Relaxed structures: Fm-3m MgS(100) on Pbcm TlF(100)

2 cells of MgS(100) on 1 of TlF(100), with [010] along [001]; the film is strained by +3.4% and −2.6% in the plane and +0.1% along its normal. The learned potential PET-MAD placed the film on the substrate, for up to three pairs of terminations. DFT then relaxed up to 6 Å on each side of the interface, with the rest of the substrate held and the rest of the film rigid, and the same atoms of each slab alone.

The interface (12 F, 14 Mg, 14 S and 12 Tl atoms), relaxed in r2SCAN+rVV10:
52
Lattice="5.0438 0 0 0 5.3555 0 0 0 48" pbc="T T F"
Tl 3.783 0.067 6.876
Tl 1.263 2.627 6.882
F 3.786 3.015 7.64
F 1.266 5.038 7.639
F 3.782 0.336 9.301
F 1.258 2.349 9.305
Tl 3.78 2.744 10.057
Tl 1.259 5.292 10.058
Tl 3.783 0.07 12.975
Tl 1.261 2.608 12.975
F 3.783 3.015 13.726
F 1.261 5.018 13.726
F 3.783 0.337 15.396
F 1.261 2.341 15.396
Tl 3.783 2.748 16.147
Tl 1.261 5.286 16.147
Tl 1.321 2.749 18.96
Tl 3.852 0.162 19.156
F 1.331 5.128 19.618
F 3.788 3.051 19.727
F 3.903 0.345 21.586
Tl 1.403 4.856 22.272
Tl 3.926 2.562 22.542
F 1.433 1.777 23.351
Mg 1.437 1.762 25.316
S 1.44 4.424 25.415
S 3.96 1.733 25.485
Mg 3.961 4.463 25.7
S 1.44 1.752 28.063
Mg 3.962 1.754 28.089
Mg 1.441 4.431 28.069
S 3.962 4.427 28.137
Mg 1.44 1.753 30.691
S 3.962 1.753 30.691
S 1.44 4.43 30.691
Mg 3.962 4.43 30.691
S 1.44 1.753 33.284
Mg 3.962 1.753 33.284
Mg 1.44 4.43 33.284
S 3.962 4.43 33.284
Mg 1.44 1.753 35.877
S 3.962 1.753 35.877
S 1.44 4.43 35.877
Mg 3.962 4.43 35.877
S 1.44 1.748 38.438
S 3.962 4.426 38.438
Mg 3.962 1.754 38.517
Mg 1.44 4.432 38.517
Mg 1.438 1.754 40.942
Mg 3.96 4.432 40.942
S 3.961 1.749 41.127
S 1.439 4.427 41.127

The strained slab of Fm-3m MgS(100) alone (14 Mg and 14 S atoms), relaxed in r2SCAN+rVV10:
28
Lattice="5.0438 0 0 0 5.3555 0 0 0 28.8" pbc="T T F"
S 3.968 1.752 6.543
S 1.446 4.43 6.543
Mg 1.446 1.755 6.732
Mg 3.967 4.432 6.732
S 1.446 1.754 9.232
Mg 3.968 1.755 9.167
Mg 1.446 4.433 9.167
S 3.968 4.432 9.232
Mg 1.447 1.758 11.807
S 3.969 1.758 11.807
S 1.447 4.435 11.807
Mg 3.969 4.435 11.807
S 1.447 1.758 14.4
Mg 3.969 1.758 14.4
Mg 1.447 4.435 14.4
S 3.969 4.435 14.4
Mg 1.447 1.758 16.993
S 3.969 1.758 16.993
S 1.447 4.435 16.993
Mg 3.969 4.435 16.993
S 1.447 1.754 19.554
Mg 3.969 1.759 19.633
Mg 1.447 4.437 19.633
S 3.969 4.431 19.554
Mg 1.445 1.76 22.058
Mg 3.967 4.437 22.058
S 3.968 1.754 22.243
S 1.446 4.432 22.243
